Relaxed structures: Cmc21 BaZnF4(110) on I-42d CuInS2(110)

2 cells of BaZnF4(110) on 2 of CuInS2(110), with [1-10] along [1-10]; the film is strained by +4.1% and −3.7% in the plane and +0.5% along its normal. The learned potential PET-MAD placed the film on the substrate, for up to three pairs of terminations. DFT then relaxed up to 6 Å on each side of the interface, with the rest of the substrate held and the rest of the film rigid, and the same atoms of each slab alone.

The interface (20 Ba, 24 Cu, 80 F, 24 In, 48 S and 20 Zn atoms), relaxed in r2SCAN+rVV10:
216
Lattice="4.4591 6.3681 0 -9.0945 6.3681 0 0 0 57.6" pbc="T T F"
S 1.046 3.769 7.141
S -1.272 10.137 7.141
S -1.075 0.843 7.264
S -3.393 7.211 7.264
Cu -0.854 2.984 7.941
In -5.427 5.997 7.873
In 1.35 5.997 7.873
Cu -3.172 9.352 7.941
Cu -4.719 3.312 9.123
Cu 2.058 3.312 9.123
S -2.435 3.916 9.21
S -4.753 10.284 9.21
In -9.027 6.399 9.29
In -2.251 6.399 9.29
S -6.765 7.344 9.43
S 0.012 7.344 9.43
S -5.639 4.064 11.115
S 1.138 4.064 11.115
In -1.183 3.179 11.224
Cu -5.688 6.367 11.224
Cu 1.089 6.367 11.224
In -3.501 9.547 11.224
S -3.504 7.072 11.349
S 3.273 7.072 11.349
S -6.908 7.072 13.061
S -0.131 7.072 13.061
Cu 0 0 13.174
In -4.547 3.184 13.174
In 2.229 3.184 13.174
Cu -2.318 6.368 13.174
S -2.231 4.072 13.287
S -4.549 10.441 13.287
S -1.072 0.888 15.005
S -3.39 7.256 15.005
Cu -1.159 3.184 15.117
In -5.706 6.368 15.117
In 1.071 6.368 15.117
Cu -3.477 9.552 15.117
S 1.028 3.888 15.23
S -1.29 10.256 15.23
S -2.36 3.888 16.948
S -4.678 10.256 16.948
In 0 0 17.061
Cu -4.547 3.184 17.061
Cu 2.23 3.184 17.061
In -2.318 6.368 17.061
S -6.778 7.256 17.174
S -0.001 7.257 17.174
S -5.619 4.072 18.892
S 1.157 4.073 18.892
In -1.159 3.184 19.005
Cu -5.706 6.368 19.005
Cu 1.071 6.368 19.005
In -3.477 9.552 19.005
S -3.519 7.072 19.117
S 3.257 7.072 19.117
S -6.908 7.072 20.835
S -0.131 7.072 20.835
Cu 0 0 20.948
In -4.547 3.184 20.948
In 2.23 3.184 20.948
Cu -2.318 6.368 20.948
S -2.231 4.072 21.061
S -4.549 10.441 21.061
S -1.072 0.888 22.779
S -3.39 7.256 22.779
Cu -1.159 3.184 22.892
In -5.706 6.368 22.892
In 1.071 6.368 22.892
Cu -3.477 9.552 22.892
S 1.028 3.888 23.004
S -1.29 10.256 23.004
S -2.385 3.894 24.697
S -4.661 10.267 24.723
In 0.003 0.013 24.84
In -2.333 6.369 24.839
Cu -6.817 9.484 24.778
Cu -4.588 3.234 24.897
S -0.027 7.29 24.926
S -6.76 7.208 24.982
S 1.193 4.062 26.575
In -1.132 3.233 26.726
Cu 1.054 6.332 26.69
In -3.382 9.549 26.726
S -5.542 4.056 26.829
S -3.615 7.097 26.845
Cu -5.817 6.362 26.947
S 3.208 7.114 26.873
Cu -8.89 6.326 28.357
Cu -2.232 6.369 28.421
S -0.07 6.87 28.62
In -6.833 9.448 28.572
In 0.183 9.269 28.728
S -2.187 4.16 28.768
S -6.878 7.072 28.831
S -4.57 10.473 28.752
F 1.294 4.326 29.989
F -3.137 7.707 30.066
Zn 1.36 6.417 30.345
F -1.122 9.79 30.308
Zn -3.166 9.591 30.427
F 3.259 6.593 30.527
F 1.232 8.433 30.867
F -2.989 11.319 31.258
Ba -0.768 3.149 31.492
Ba -5.195 6.444 31.502
F -2.603 5.454 31.879
F -7.122 8.769 31.869
F 0.831 5.888 32.241
F -3.77 8.955 32.351
Ba -0.72 8.156 32.611
Ba -5.193 11.389 32.604
F -0.369 1.189 33.242
F -4.943 4.347 33.209
F -2.525 3.097 33.404
F -6.979 6.409 33.427
Zn -3.071 4.957 33.738
Zn -7.594 8.221 33.728
F 0.399 3.588 33.964
F -4.099 6.734 34.018
F -1.351 5.842 34.27
F -5.899 9.078 34.308
Zn 0.607 5.47 34.468
Zn -3.945 8.652 34.472
F 2.529 5.603 34.733
F -2.013 8.778 34.75
F 0.573 7.438 34.833
F -3.951 10.634 34.847
Ba -1.509 2.075 35.512
Ba -6.057 5.27 35.501
F -3.363 4.592 35.794
F -7.911 7.776 35.794
F 0.235 4.873 36.448
F -4.312 8.057 36.448
Ba -1.351 7.17 36.721
Ba -5.898 10.354 36.721
F 3.36 6.555 37.345
F -1.187 9.739 37.345
F 1.188 8.527 37.446
F -3.359 11.711 37.446
Zn -3.782 4 37.799
Zn -8.329 7.184 37.799
F -0.261 2.553 38.032
F -4.808 5.737 38.032
F -2.046 4.814 38.274
F -6.593 7.998 38.274
Zn -0.066 4.461 38.507
Zn -4.613 7.645 38.507
F 1.853 4.6 38.853
F -2.694 7.784 38.853
F -0.103 6.413 38.961
F -4.651 9.597 38.961
Ba 2.241 7.464 39.583
Ba -2.306 10.648 39.583
F -4.073 3.578 39.857
F -8.62 6.762 39.857
F -0.475 3.859 40.511
F -5.022 7.043 40.511
Ba -2.061 6.157 40.784
Ba -6.608 9.341 40.784
F 2.65 5.542 41.408
F -1.897 8.726 41.408
F 0.478 7.513 41.509
F -4.069 10.698 41.509
Zn -0.033 9.354 41.862
Zn -4.58 12.538 41.862
F -0.97 1.539 42.095
F -5.518 4.723 42.095
F -2.756 3.801 42.336
F -7.303 6.985 42.336
Zn -0.776 3.447 42.57
Zn -5.323 6.631 42.57
F 1.143 3.587 42.915
F -3.404 6.771 42.915
F -0.813 5.4 43.024
F -5.36 8.584 43.024
Ba 1.531 6.45 43.645
Ba -3.016 9.634 43.645
F -0.324 8.933 43.92
F -4.871 12.117 43.92
F -1.184 2.846 44.573
F -5.732 6.03 44.573
Ba -2.777 5.148 44.859
Ba -7.325 8.332 44.859
F 1.953 4.531 45.467
F -2.594 7.715 45.467
F -0.196 6.497 45.575
F -4.744 9.681 45.575
Zn -0.728 8.356 45.884
Zn -5.275 11.54 45.884
F 2.761 6.901 46.146
F -1.786 10.085 46.146
F -3.503 2.869 46.404
F -8.05 6.053 46.404
Zn -1.501 2.432 46.681
Zn -6.048 5.616 46.681
F 0.446 2.581 47.057
F -1.551 4.429 47.109
F -4.101 5.765 47.057
F -6.099 7.613 47.109
Ba 0.799 5.372 47.707
Ba -3.748 8.556 47.707
F -1.022 7.822 47.896
F -5.569 11.006 47.896
F -1.897 1.984 48.574
F -6.444 5.168 48.574
Ba -3.391 4.185 49.016
Ba -7.939 7.369 49.016
F 1.435 3.717 49.691
F -3.113 6.901 49.691
F -0.832 5.498 49.777
Zn -1.266 7.332 49.836
F -5.379 8.682 49.777
Zn -5.814 10.516 49.836
F -0.341 8.807 50.452
F -4.888 11.991 50.452

The strained slab of Cmc21 BaZnF4(110) alone (20 Ba, 80 F and 20 Zn atoms), relaxed in r2SCAN+rVV10:
120
Lattice="4.4591 6.3681 0 -9.0945 6.3681 0 0 0 34.56" pbc="T T F"
F -0.09 5.34 7.018
F -4.242 8.194 7.043
F 3.106 5.612 7.457
Zn 1.388 6.27 7.616
F -1.218 9.45 7.654
Zn -3.095 9.498 7.656
F -3.14 11.382 7.921
F 1.59 8.121 7.986
Ba -5.318 6.335 8.53
Ba -0.819 3.447 8.633
F 1.743 2.567 8.967
F -2.787 5.475 8.96
F 0.91 5.793 9.577
F -3.568 9.052 9.588
Ba -0.494 8.238 9.791
Ba -5.121 11.394 9.765
F -0.438 1.241 10.276
F -5.006 4.411 10.369
F -7.095 6.398 10.444
F -2.604 3.162 10.526
Zn -7.654 8.255 10.799
Zn -3.119 5.042 10.888
F -4.191 6.765 11.102
F 0.325 3.568 11.175
F -1.362 5.862 11.337
F -5.909 9.05 11.365
Zn 0.625 5.458 11.629
Zn -3.915 8.654 11.608
F 2.563 5.605 11.892
F -1.979 8.761 11.887
F 0.602 7.415 12.049
F -3.94 10.617 12.037
Ba -1.511 2.075 12.633
Ba -6.088 5.327 12.636
F -3.373 4.602 12.924
F -7.92 7.786 12.924
F 0.226 4.884 13.577
F -4.322 8.068 13.577
Ba -1.36 7.181 13.851
Ba -5.907 10.365 13.851
F 3.351 6.566 14.474
F -1.197 9.75 14.474
F 1.179 8.538 14.576
F -3.369 11.722 14.576
Zn -3.791 4.01 14.929
Zn -8.339 7.194 14.929
F -0.27 2.563 15.161
F -4.817 5.747 15.161
F -2.055 4.825 15.403
F -6.603 8.009 15.403
Zn -0.075 4.471 15.636
Zn -4.623 7.655 15.636
F 1.844 4.611 15.982
F -2.704 7.795 15.982
F -0.113 6.424 16.091
F -4.66 9.608 16.091
Ba 2.232 7.474 16.712
Ba -2.316 10.658 16.712
F -4.083 3.589 16.986
F -8.63 6.773 16.986
F -0.484 3.87 17.64
F -5.031 7.054 17.64
Ba -2.07 6.167 17.913
Ba -6.617 9.351 17.913
F 2.641 5.552 18.537
F -1.906 8.736 18.537
F 0.469 7.524 18.638
F -4.079 10.708 18.638
Zn -0.042 9.365 18.991
Zn -4.589 12.549 18.991
F -0.98 1.55 19.224
F -5.527 4.734 19.224
F -2.765 3.811 19.466
F -7.312 6.995 19.466
Zn -0.785 3.458 19.699
Zn -5.332 6.642 19.699
F 1.134 3.597 20.045
F -3.413 6.781 20.045
F -0.823 5.41 20.153
F -5.37 8.594 20.153
Ba 1.522 6.46 20.775
Ba -3.026 9.644 20.775
F -0.333 8.943 21.049
F -4.881 12.127 21.049
F -1.194 2.856 21.703
F -5.741 6.04 21.703
Ba -2.787 5.159 21.989
Ba -7.334 8.342 21.989
F 1.944 4.542 22.596
F -2.604 7.726 22.596
F -0.206 6.508 22.705
F -4.753 9.692 22.705
Zn -0.738 8.366 23.013
Zn -5.285 11.55 23.013
F 2.752 6.912 23.276
F -1.796 10.095 23.276
F -3.512 2.88 23.533
F -8.06 6.064 23.533
Zn -1.51 2.442 23.811
Zn -6.058 5.626 23.811
F 0.437 2.591 24.186
F -1.561 4.44 24.238
F -4.111 5.775 24.186
F -6.108 7.624 24.238
Ba 0.79 5.383 24.836
Ba -3.758 8.566 24.836
F -1.032 7.833 25.026
F -5.579 11.017 25.026
F -1.906 1.994 25.703
F -6.454 5.178 25.703
Ba -3.401 4.195 26.146
Ba -7.948 7.379 26.146
F 1.425 3.727 26.82
F -3.122 6.911 26.82
F -0.841 5.508 26.906
F -5.389 8.692 26.906
Zn -1.276 7.342 26.965
Zn -5.823 10.526 26.965
F -0.35 8.817 27.581
F -4.897 12.001 27.581

The interface (20 Ba, 24 Cu, 80 F, 24 In, 48 S and 20 Zn atoms), relaxed in r2SCAN+rVV10:
216
Lattice="4.4591 6.3681 0 -9.0945 6.3681 0 0 0 56" pbc="T T F"
S 1.046 3.769 6.614
S -1.272 10.137 6.614
S -1.075 0.843 6.738
S -3.393 7.211 6.738
In -5.427 5.997 7.347
In 1.35 5.997 7.347
Cu -0.854 2.984 7.414
Cu -3.172 9.352 7.414
Cu -4.719 3.312 8.596
Cu 2.058 3.312 8.596
S -2.435 3.916 8.683
S -4.753 10.284 8.683
In -9.027 6.399 8.763
In -2.251 6.399 8.763
S -6.765 7.344 8.903
S 0.012 7.344 8.903
S -5.639 4.064 10.589
S 1.138 4.064 10.589
In -1.183 3.179 10.698
Cu -5.688 6.367 10.698
Cu 1.089 6.367 10.698
In -3.501 9.547 10.698
S -3.504 7.072 10.823
S 3.273 7.072 10.823
S -6.908 7.072 12.535
S -0.131 7.072 12.535
Cu 0 0 12.648
In -4.547 3.184 12.648
In 2.229 3.184 12.648
Cu -2.318 6.368 12.648
S -2.231 4.072 12.761
S -4.549 10.441 12.761
S -1.072 0.888 14.478
S -3.39 7.256 14.478
Cu -1.159 3.184 14.591
In -5.706 6.368 14.591
In 1.071 6.368 14.591
Cu -3.477 9.552 14.591
S 1.028 3.888 14.704
S -1.29 10.256 14.704
S -2.36 3.888 16.422
S -4.678 10.256 16.422
In 0 0 16.535
Cu -4.547 3.184 16.535
Cu 2.23 3.184 16.535
In -2.318 6.368 16.535
S -6.778 7.256 16.648
S -0.001 7.257 16.648
S -5.619 4.072 18.365
S 1.157 4.073 18.365
In -1.159 3.184 18.478
Cu -5.706 6.368 18.478
Cu 1.071 6.368 18.478
In -3.477 9.552 18.478
S -3.519 7.072 18.591
S 3.257 7.072 18.591
S -6.908 7.072 20.309
S -0.131 7.072 20.309
Cu 0 0 20.422
In -4.547 3.184 20.422
In 2.23 3.184 20.422
Cu -2.318 6.368 20.422
S -2.231 4.072 20.535
S -4.549 10.441 20.535
S -1.072 0.888 22.253
S -3.39 7.256 22.253
Cu -1.159 3.184 22.365
In -5.706 6.368 22.365
In 1.071 6.368 22.365
Cu -3.477 9.552 22.365
S 1.028 3.888 22.478
S -1.29 10.256 22.478
S -2.37 3.886 24.165
S -4.696 10.264 24.193
In -0.004 0.004 24.325
In -2.31 6.367 24.292
Cu -0.095 9.545 24.312
Cu 2.198 3.217 24.365
S 0.004 7.247 24.45
S -6.786 7.282 24.366
In -1.014 3.188 26.134
S -5.705 4.063 26.121
Cu -5.646 6.352 26.144
S 1.271 4.057 26.289
Cu 0.992 6.304 26.294
S -3.518 7.124 26.338
In -3.601 9.605 26.314
S 3.172 7.082 26.356
Cu -1.888 6.391 27.643
S -6.969 7.133 27.79
Cu -4.493 12.488 27.791
In -0.017 9.351 27.93
S -2.329 4.194 27.982
S 0.113 6.944 28.36
In -6.793 9.425 28.506
S -4.49 10.37 28.499
F 0.916 3.978 29.809
F -5.039 3.558 29.885
F 0.014 0.309 30.218
Ba -1.516 2.349 30.276
Ba -6.383 5.804 30.424
Zn 0.205 5.925 30.518
F -6.325 8.496 30.632
F -3.999 7.043 30.867
F -1.258 4.784 31.006
F 1.895 6.385 31.434
Zn -4.427 8.837 31.364
F -0.792 7.357 31.543
F -2.678 9.68 31.725
F -5.276 10.572 31.731
Zn -0.698 9.246 31.959
F -3.197 2.937 32.114
Zn 3.923 6.11 32.069
F -5.084 4.803 32.472
F -7.694 6.366 32.492
F -0.623 1.715 32.559
Ba -2.672 5.884 32.942
Ba 1.696 2.973 33.102
F -4.776 8.351 33.314
F -0.008 5.141 33.459
F 3.39 5.571 33.99
F -1.026 8.72 33.99
Ba 1.781 7.788 34.242
Ba -2.559 11.061 34.316
F -2.407 4.01 34.833
F -6.939 7.261 34.898
F 0.001 2.8 35.029
F -4.51 6.013 34.952
Zn -0.542 4.659 35.344
Zn -5.09 7.843 35.344
F -1.568 6.396 35.577
F -6.115 9.58 35.577
F 1.194 5.473 35.818
F -3.354 8.657 35.818
Zn 3.174 5.12 36.052
Zn -1.374 8.304 36.052
F 0.545 8.443 36.398
F -4.002 11.627 36.398
F 3.136 7.072 36.506
F -1.411 10.256 36.506
Ba 1.022 1.754 37.127
Ba -3.526 4.938 37.127
F -0.834 4.237 37.402
F -5.381 7.421 37.402
F 2.765 4.518 38.056
F -1.782 7.702 38.056
Ba 1.179 6.816 38.329
Ba -3.368 9.999 38.329
F -3.116 3.017 38.953
F -7.664 6.201 38.953
F -0.741 1.804 39.054
F -5.288 4.988 39.054
Zn -1.252 3.645 39.407
Zn -5.799 6.829 39.407
F -2.278 5.382 39.64
F -6.825 8.566 39.64
F 0.484 4.46 39.881
F -4.063 7.644 39.881
Zn 2.464 4.106 40.115
Zn -2.083 7.29 40.115
F -0.164 7.43 40.46
F -4.712 10.614 40.46
F 2.427 6.059 40.569
F -2.121 9.242 40.569
Ba 0.312 0.741 41.19
Ba -4.236 3.925 41.19
F -1.543 3.223 41.465
F -6.091 6.407 41.465
F 2.055 3.505 42.118
F -2.492 6.689 42.118
Ba 0.469 5.802 42.392
Ba -4.078 8.986 42.392
F 0.633 8.371 43.015
F -3.914 11.555 43.015
F 3.008 7.159 43.117
F -1.539 10.343 43.117
Zn -1.962 2.631 43.47
Zn -6.509 5.815 43.47
F -2.988 4.368 43.702
F -7.535 7.553 43.702
F -0.226 3.446 43.944
F -4.773 6.63 43.944
Zn 1.754 3.093 44.178
Zn -2.793 6.277 44.178
F -0.88 6.359 44.536
F -5.427 9.544 44.536
F 1.697 5.03 44.645
F -2.85 8.214 44.645
Ba 4.056 6.108 45.247
Ba -0.491 9.292 45.247
F -2.306 2.204 45.539
F -6.854 5.388 45.539
F 1.439 2.452 46.177
F -3.109 5.636 46.177
Ba -0.249 4.77 46.535
Ba -4.797 7.954 46.535
F -0.06 7.382 47.031
F -4.607 10.566 47.031
F 2.319 6.053 47.167
F -2.228 9.237 47.167
Zn 1.809 7.936 47.623
Zn -2.739 11.12 47.623
F -0.846 2.278 47.836
F -5.393 5.462 47.836
F -3.677 3.342 48.024
F -8.224 6.526 48.024
Zn 1.104 2.109 48.132
Zn -3.444 5.293 48.132
F -1.6 5.454 48.701
F -6.147 8.638 48.701
F 0.981 3.972 48.756
F -3.566 7.156 48.756
Ba 3.304 4.88 49.195
Ba -1.244 8.064 49.195
F 1.369 7.262 49.447
F -3.178 10.446 49.447

The strained slab of Cmc21 BaZnF4(110) alone (20 Ba, 80 F and 20 Zn atoms), relaxed in r2SCAN+rVV10:
120
Lattice="4.4591 6.3681 0 -9.0945 6.3681 0 0 0 33.6" pbc="T T F"
F -0.017 0.418 7.135
F -4.564 3.603 7.135
Ba -1.658 2.6 7.38
Ba -6.204 5.784 7.38
F -1.594 5.096 7.816
F -6.141 8.28 7.816
F 0.672 3.84 7.874
F -3.875 7.024 7.874
Zn 0.192 5.627 8.441
Zn -4.355 8.811 8.44
F 1.944 6.513 8.545
F -2.603 9.698 8.544
F -0.642 7.393 8.749
F -5.189 10.576 8.752
Zn 3.965 6.148 8.96
Zn -0.583 9.332 8.96
F -3.093 3.136 9.4
F -7.64 6.32 9.4
F -0.611 1.732 9.534
F -5.159 4.916 9.535
Ba 1.768 2.788 10.036
Ba -2.779 5.973 10.037
F -0.022 5.168 10.397
F -4.568 8.352 10.397
F 3.504 5.627 11.03
F -1.046 8.81 11.03
Ba 1.913 7.851 11.319
Ba -2.637 11.034 11.319
F -2.349 4.065 11.919
F -6.896 7.249 11.918
F 0.05 2.846 12.03
F -4.497 6.03 12.031
Zn -0.51 4.684 12.386
Zn -5.057 7.868 12.386
F -1.535 6.421 12.618
F -6.083 9.605 12.618
F 1.226 5.498 12.86
F -3.321 8.683 12.86
Zn 3.207 5.145 13.094
Zn -1.341 8.329 13.094
F 0.578 8.468 13.439
F -3.969 11.652 13.439
F 3.169 7.097 13.548
F -1.378 10.281 13.548
Ba 1.054 1.78 14.169
Ba -3.493 4.963 14.169
F -0.801 4.262 14.444
F -5.348 7.446 14.444
F 2.798 4.544 15.097
F -1.75 7.728 15.097
Ba 1.212 6.841 15.37
Ba -3.335 10.025 15.37
F -3.084 3.042 15.994
F -7.631 6.226 15.994
F -0.709 1.829 16.096
F -5.256 5.013 16.096
Zn -1.219 3.67 16.449
Zn -5.767 6.854 16.449
F -2.245 5.407 16.681
F -6.792 8.591 16.681
F 0.517 4.485 16.923
F -4.031 7.669 16.923
Zn 2.497 4.131 17.156
Zn -2.05 7.315 17.156
F -0.132 7.455 17.502
F -4.679 10.639 17.502
F 2.459 6.084 17.61
F -2.088 9.268 17.61
Ba 0.344 0.766 18.232
Ba -4.203 3.95 18.232
F -1.511 3.249 18.506
F -6.058 6.433 18.506
F 2.088 3.53 19.16
F -2.459 6.714 19.16
Ba 0.502 5.827 19.433
Ba -4.045 9.011 19.433
F 0.666 8.396 20.057
F -3.882 11.58 20.057
F 3.041 7.184 20.158
F -1.507 10.368 20.158
Zn -1.929 2.656 20.511
Zn -6.476 5.84 20.511
F -2.955 4.394 20.744
F -7.502 7.578 20.744
F -0.193 3.471 20.985
F -4.74 6.655 20.985
Zn 1.787 3.118 21.219
Zn -2.76 6.302 21.219
F -0.847 6.385 21.577
F -5.395 9.569 21.577
F 1.73 5.055 21.686
F -2.818 8.239 21.686
Ba 4.089 6.133 22.288
Ba -0.458 9.317 22.288
F -2.274 2.229 22.581
F -6.821 5.413 22.581
F 1.471 2.477 23.218
F -3.076 5.661 23.218
Ba -0.217 4.795 23.576
Ba -4.764 7.979 23.576
F -0.027 7.407 24.072
F -4.575 10.591 24.072
F 2.352 6.078 24.209
F -2.195 9.262 24.209
Zn 1.841 7.962 24.664
Zn -2.706 11.146 24.664
F -0.814 2.303 24.877
F -5.361 5.487 24.877
F -3.644 3.367 25.065
F -8.191 6.551 25.065
Zn 1.136 2.134 25.174
Zn -3.411 5.318 25.174
F -1.567 5.479 25.743
F -6.114 8.664 25.743
F 1.014 3.998 25.798
F -3.533 7.181 25.798
Ba 3.336 4.905 26.237
Ba -1.211 8.089 26.237
F 1.402 7.287 26.488
F -3.145 10.471 26.488
